Relaxed point defects in Zn3BeO4 (I-42m)

Each is one defect in a periodic cell, named by the atoms that it adds and removes. Nearby atoms may have rearranged, and its site needn't be the most stable one. Unless it was free, the lattice is the bulk crystal's, which may come from another functional.

One O vacancy (Be10O39Zn30), relaxed in r2SCAN:
79
Lattice="-4.3747 0 8.6166 -8.7494 4.3747 0 -6.562 -6.562 -4.3083" pbc="T T T"
Zn -6.545 -6.533 -4.274
O -7.726 -5.286 -3.28
O -9.704 -3.418 -3.335
Zn -10.929 -0.004 -2.157
Zn -10.978 -4.336 -2.15
Zn -8.701 -2.22 -2.147
Zn -6.327 -4.503 -2.036
Zn -13.258 -1.946 -2.039
O -9.994 -5.586 -0.974
O -7.458 -3.21 -0.992
O -11.963 -3.088 -1.001
O -9.956 -1.24 -0.975
O -5.586 -1.23 -0.955
O -11.866 1.247 -0.968
O -7.517 1.252 -0.936
Zn -13.21 -0.095 -0.213
Zn -8.751 -4.365 -0.04
Be -10.961 -2.172 -0.032
Be -6.535 -2.226 -0.017
Zn -8.736 -0.011 -0.003
Zn -4.367 -0.01 0.031
Be -10.918 2.191 0
Be -6.556 2.217 0.035
Be -15.53 -2.409 0.206
O -5.566 -3.208 0.915
O -9.998 -3.146 0.927
O -7.51 -1.266 0.941
O -11.942 -1.209 0.909
O -14.382 -3.164 0.974
O -16.28 -1.248 0.957
O -3.122 -1.227 0.977
O -9.957 1.228 0.96
O -5.608 1.226 0.969
O -7.481 3.215 1.025
Zn -10.951 -4.372 2.133
Zn -13.118 -2.172 2.15
Zn -8.768 -2.194 2.137
Zn -4.374 -2.222 2.115
Zn -15.284 -0.007 2.15
Zn -10.955 -0.011 2.109
Zn -6.571 -0.026 2.139
Zn -2.187 0.035 2.145
Zn -8.727 2.191 2.139
Zn -17.534 -2.191 2.19
O -9.714 -5.309 3.334
O -12.169 -3.411 3.337
O -7.773 -3.406 3.312
O -9.717 -0.95 3.323
O -5.321 -0.976 3.32
O -12.17 0.936 3.331
O -7.791 0.955 3.334
O -16.535 -3.412 3.353
O -14.08 -0.969 3.352
O -9.725 3.4 3.364
Be -13.092 -4.364 4.343
Be -8.736 -4.35 4.289
Zn -15.31 -2.185 4.336
Zn -10.937 -2.187 4.309
Zn -6.554 -2.188 4.302
Be -13.123 -0.009 4.314
Be -8.752 -0.002 4.296
Be -4.379 -0.001 4.287
Zn -10.978 2.134 4.317
Zn -6.566 2.194 4.269
O -9.695 -3.388 5.236
O -16.522 -0.941 5.238
O -5.346 0.964 5.243
O -12.154 -0.954 5.281
O -7.782 -0.952 5.258
O -14.07 0.969 5.269
O -9.705 0.959 5.279
O -12.161 3.418 5.261
Zn -8.735 -2.19 6.455
Zn -10.939 0.002 6.49
Zn -6.549 -0.007 6.462
Zn -8.743 2.132 6.527
Zn -13.124 2.195 6.473
O -5.575 -1.201 7.674
O -7.488 1.208 7.694
